Relaxed structures: I-42d CuInTe2(110) on Cmc21 Mg2PN3(100)

2 cells of CuInTe2(110) on 4 of Mg2PN3(100), with [1-1-1] along [01-1]; the film is strained by +0.7% and −3.7% in the plane and +1.7% along its normal. The learned potential PET-MAD placed the film on the substrate, for up to three pairs of terminations. DFT then relaxed up to 6 Å on each side of the interface, with the rest of the substrate held and the rest of the film rigid, and the same atoms of each slab alone.

The interface (22 Cu, 22 In, 64 Mg, 96 N, 32 P and 44 Te atoms), relaxed in r2SCAN+rVV10:
280
Lattice="4.6866 5.6369 0 -9.3732 11.2738 0 0 0 56" pbc="T T F"
Mg 0.037 3.744 6.505
Mg -2.306 7.534 6.504
Mg 2.381 7.534 6.504
Mg -4.649 9.381 6.505
Mg 0.037 9.381 6.505
Mg -6.992 13.171 6.504
Mg -2.306 13.171 6.504
Mg -4.649 15.018 6.505
N -0.215 1.73 6.608
N -2.558 3.909 6.609
N 2.129 3.909 6.609
N -4.902 7.367 6.608
N -0.215 7.367 6.608
N -7.244 9.546 6.609
N -2.558 9.546 6.609
N -4.902 13.004 6.608
P 0.104 0.933 7.975
P -2.24 4.706 7.977
P 2.447 4.706 7.977
N -0.573 5.025 8
N 4.113 5.025 8
N -2.916 6.251 7.999
N 1.771 6.251 7.999
P -4.583 6.57 7.975
P 0.104 6.57 7.975
P -6.926 10.343 7.977
P -2.24 10.343 7.977
N -5.26 10.662 8
N -0.573 10.662 8
N -7.603 11.888 7.999
N -2.916 11.888 7.999
P -4.583 12.207 7.975
N -0.231 1.713 9.364
N -2.575 3.925 9.364
N 2.111 3.925 9.364
N -4.918 7.35 9.364
N -0.231 7.35 9.364
N -7.262 9.562 9.364
N -2.575 9.562 9.364
N -4.917 12.987 9.364
Mg -0.009 3.761 9.591
Mg -2.352 7.513 9.593
Mg 2.335 7.513 9.593
Mg -4.696 9.398 9.591
Mg -0.009 9.398 9.591
Mg -7.039 13.15 9.593
Mg -2.352 13.15 9.593
Mg -4.696 15.035 9.591
Mg -0.007 0.936 11.266
Mg -2.35 4.701 11.266
Mg 2.336 4.701 11.266
Mg -4.694 6.573 11.266
Mg -0.007 6.573 11.266
Mg -7.037 10.338 11.266
Mg -2.35 10.338 11.266
Mg -4.694 12.21 11.266
N -0.237 4.527 11.489
N -2.58 6.746 11.489
N 2.107 6.747 11.489
N -4.923 10.164 11.489
N -0.237 10.164 11.489
N -7.266 12.383 11.489
N -2.58 12.383 11.489
N -4.923 15.801 11.489
N -0.58 2.199 12.851
N 1.763 3.438 12.851
P 0.101 3.732 12.851
P -2.243 7.542 12.851
P 2.444 7.542 12.851
N -5.267 7.836 12.851
N -0.58 7.836 12.851
N -2.923 9.075 12.851
N 1.763 9.075 12.851
P -4.586 9.368 12.851
P 0.101 9.368 12.851
P -6.929 13.179 12.851
P -2.243 13.179 12.851
N -5.267 13.472 12.851
N -2.923 14.712 12.851
P -4.586 15.005 12.851
N -0.237 4.527 14.214
N -2.58 6.746 14.214
N 2.107 6.747 14.214
N -4.923 10.164 14.214
N -0.237 10.164 14.214
N -7.266 12.383 14.214
N -2.58 12.383 14.214
N -4.923 15.801 14.214
Mg -0.007 0.936 14.437
Mg -2.35 4.701 14.437
Mg 2.336 4.701 14.437
Mg -4.694 6.573 14.437
Mg -0.007 6.573 14.437
Mg -7.037 10.338 14.437
Mg -2.35 10.338 14.437
Mg -4.694 12.21 14.437
Mg -0.007 3.755 16.116
Mg -2.35 7.519 16.116
Mg 2.336 7.519 16.116
Mg -4.694 9.392 16.116
Mg -0.007 9.392 16.116
Mg -7.037 13.156 16.116
Mg -2.35 13.156 16.116
Mg -4.694 15.029 16.116
N -0.237 1.709 16.338
N -2.58 3.928 16.338
N 2.107 3.928 16.338
N -4.923 7.346 16.338
N -0.237 7.346 16.338
N -7.266 9.565 16.338
N -2.58 9.565 16.338
N -4.923 12.983 16.338
P 0.101 0.913 17.701
P -2.243 4.724 17.701
P 2.444 4.724 17.701
N -0.58 5.017 17.701
N 4.107 5.017 17.701
N -2.923 6.257 17.701
N 1.763 6.257 17.701
P -4.586 6.55 17.701
P 0.101 6.55 17.701
P -6.929 10.361 17.701
P -2.243 10.361 17.701
N -5.267 10.654 17.701
N -0.58 10.654 17.701
N -7.61 11.894 17.701
N -2.923 11.894 17.701
P -4.586 12.187 17.701
N -0.237 1.709 19.064
N -2.58 3.928 19.064
N 2.107 3.928 19.064
N -4.923 7.346 19.064
N -0.237 7.346 19.064
N -7.266 9.565 19.064
N -2.58 9.565 19.064
N -4.923 12.983 19.064
Mg -0.02 3.765 19.294
Mg -2.356 7.529 19.279
Mg 2.328 7.532 19.266
Mg -4.69 9.389 19.273
Mg -0.021 9.402 19.293
Mg -7.053 13.143 19.326
Mg -2.358 13.15 19.295
Mg -4.699 15.021 19.282
Mg 2.31 4.725 20.942
Mg -0.042 0.906 20.974
Mg -2.349 4.758 20.95
Mg -4.706 6.605 20.969
Mg -0.013 6.62 20.961
Mg -7.022 10.292 20.986
Mg -2.394 10.339 20.973
Mg -4.712 12.224 21.02
N 2.101 6.772 21.149
N -0.229 4.588 21.187
N -2.586 6.805 21.186
N -4.9 10.155 21.156
N -0.258 10.201 21.179
N -2.596 12.399 21.202
N -4.96 15.746 21.186
N -7.296 12.337 21.352
N -0.594 2.253 22.477
N 1.757 3.493 22.538
P 2.429 7.594 22.502
N -0.562 7.886 22.547
N 1.772 9.128 22.511
P 0.082 3.786 22.559
P -2.226 7.554 22.583
N -5.267 7.851 22.566
N -2.945 9.095 22.63
P -4.625 9.404 22.575
P 0.11 9.425 22.552
P -2.241 13.161 22.596
N -2.951 14.694 22.58
P -4.607 15.016 22.596
P -6.987 13.246 22.658
N -5.32 13.462 22.699
N -2.463 6.702 23.926
N 2.14 6.802 23.88
N -0.181 10.226 23.924
N -5.075 10.253 23.863
N -2.536 12.347 23.946
N -4.895 15.88 23.919
N -0.201 4.534 23.958
Mg -0.293 0.982 24.073
Mg -2.306 4.676 24.129
Mg 2.316 4.79 24.07
Mg -4.575 6.61 24.087
Mg -0.029 6.593 24.091
Mg -7.17 10.415 24.099
Mg -2.214 10.366 24.053
N -7.51 12.566 24.122
Mg -4.535 12.18 24.169
In 1.837 2.33 26.122
Te -4.658 7.942 26.641
Te 1.217 8.94 26.622
Te 2.441 4.955 26.917
Te -5.583 11.734 26.869
Cu 0.621 6.594 27.395
Cu -6.435 9.436 27.453
In -0.317 11.065 27.635
Te 0.291 1.798 28.829
Te -1.315 6.241 28.926
Cu -3.404 7.736 28.87
In -1.913 3.458 28.981
Te -3.633 14.838 29.017
Cu 3.769 5.222 29.078
Te -2.342 10.126 29.286
In -4.289 12.156 29.276
Cu 1.379 2.283 31.147
Te 2.339 4.665 31.106
Te -4.684 7.447 31.108
In 0.235 6.52 31.268
In -6.741 9.349 31.314
Cu -0.841 10.664 31.292
Te 1.217 9.124 31.368
Te -5.952 12.006 31.493
Te -0.032 2.092 33.347
Te -2.375 10.547 33.347
Cu -2.058 3.659 33.491
In 3.788 5.079 33.491
In -3.242 7.898 33.491
Cu -4.401 12.114 33.491
Te -1.145 6.032 33.651
Te -3.488 14.487 33.651
Te 1.201 8.851 35.573
Te -5.829 11.669 35.573
In 1.445 2.261 35.732
Cu 0.286 6.479 35.73
Cu -6.744 9.297 35.73
In -0.899 10.716 35.732
Te 2.309 4.91 35.877
Te -4.721 7.728 35.877
Te -1.203 6.319 37.811
Te -3.547 14.775 37.811
In -2.07 3.67 37.955
Cu 3.8 5.068 37.955
Cu -3.229 7.886 37.955
In -4.413 12.126 37.955
Te 0.027 1.804 38.115
Te -2.316 10.259 38.115
Te 2.373 4.623 40.037
Te -4.657 7.441 40.037
Cu 1.458 2.251 40.194
In 0.273 6.488 40.197
In -6.757 9.307 40.197
Cu -0.886 10.706 40.194
Te 1.137 9.138 40.341
Te -5.892 11.956 40.341
Te -0.032 2.092 42.276
Te -2.375 10.547 42.276
Cu -2.058 3.659 42.419
In 3.788 5.079 42.419
In -3.242 7.898 42.419
Cu -4.401 12.114 42.419
Te -1.145 6.032 42.579
Te -3.488 14.487 42.579
Te 1.201 8.851 44.501
Te -5.829 11.669 44.501
In 1.431 2.235 44.651
Cu 0.279 6.473 44.664
Cu -6.751 9.291 44.664
In -0.912 10.691 44.651
Te 2.296 4.885 44.815
Te -4.734 7.704 44.815
Te -1.292 6.391 46.694
Te -3.635 14.847 46.694
In -2.031 3.724 46.858
In -4.375 12.18 46.858
Te -0.012 1.771 46.998
Te -2.355 10.226 46.998
Cu 3.559 5.048 47.077
Cu -3.471 7.867 47.077
Cu 1.941 2.386 48.462
In 0.827 6.463 48.479
In -6.203 9.281 48.479
Cu -0.402 10.841 48.462
Te 1.263 9.099 49.273
Te -5.766 11.917 49.273
Te 2.57 4.609 49.401
Te -4.46 7.428 49.401

The strained slab of I-42d CuInTe2(110) alone (22 Cu, 22 In and 44 Te atoms), relaxed in r2SCAN+rVV10:
88
Lattice="4.6866 5.6369 0 -9.3732 11.2738 0 0 0 36" pbc="T T F"
Te 2.224 5.186 6.585
Te -4.806 8.004 6.585
Te 1.07 9.085 6.663
Te -5.96 11.903 6.663
In 1.743 2.702 7.505
Cu 0.502 6.755 7.472
Cu -6.527 9.573 7.472
In -0.6 11.157 7.505
Cu 3.401 5.083 8.858
Cu -3.629 7.902 8.858
Te -1.474 6.424 8.972
Te -3.817 14.879 8.972
In -2.218 3.723 9.069
In -4.562 12.178 9.069
Te -0.191 1.8 9.28
Te -2.534 10.256 9.28
Te 2.148 4.75 11.122
Te -4.882 7.568 11.122
Cu 1.255 2.356 11.325
In 0.043 6.612 11.322
In -6.987 9.43 11.322
Cu -1.088 10.812 11.325
Te 0.944 9.249 11.446
Te -6.086 12.067 11.446
Te -0.251 2.199 13.388
Te -2.594 10.654 13.388
Cu -2.277 3.766 13.531
In 3.569 5.186 13.531
In -3.461 8.005 13.531
Cu -4.62 12.221 13.531
Te -1.364 6.139 13.691
Te -3.707 14.594 13.691
Te 0.982 8.958 15.613
Te -6.048 11.776 15.613
In 1.225 2.368 15.773
Cu 0.067 6.586 15.77
Cu -6.963 9.404 15.77
In -1.118 10.823 15.773
Te 2.09 5.017 15.917
Te -4.94 7.835 15.917
Te -1.423 6.426 17.852
Te -3.766 14.882 17.852
In -2.289 3.777 17.996
Cu 3.581 5.175 17.996
Cu -3.449 7.993 17.996
In -4.633 12.233 17.996
Te -0.192 1.911 18.155
Te -2.536 10.366 18.155
Te 2.154 4.73 20.077
Te -4.876 7.549 20.077
Cu 1.238 2.358 20.235
In 0.054 6.595 20.237
In -6.976 9.414 20.237
Cu -1.105 10.813 20.235
Te 0.918 9.245 20.381
Te -6.112 12.063 20.381
Te -0.251 2.199 22.316
Te -2.594 10.654 22.316
Cu -2.277 3.766 22.46
In 3.569 5.186 22.46
In -3.461 8.005 22.46
Cu -4.62 12.221 22.46
Te -1.364 6.139 22.62
Te -3.707 14.594 22.62
Te 0.982 8.958 24.541
Te -6.048 11.776 24.541
In 1.212 2.342 24.692
Cu 0.06 6.58 24.705
Cu -6.97 9.399 24.705
In -1.132 10.798 24.692
Te 2.076 4.992 24.856
Te -4.954 7.811 24.856
Te -1.511 6.498 26.735
Te -3.854 14.954 26.735
In -2.251 3.831 26.898
In -4.594 12.287 26.898
Te -0.231 1.878 27.039
Te -2.574 10.333 27.039
Cu 3.34 5.155 27.117
Cu -3.69 7.974 27.117
Cu 1.722 2.493 28.502
In 0.608 6.57 28.519
In -6.422 9.389 28.519
Cu -0.621 10.948 28.502
Te 1.044 9.206 29.313
Te -5.986 12.024 29.313
Te 2.351 4.716 29.441
Te -4.679 7.535 29.441
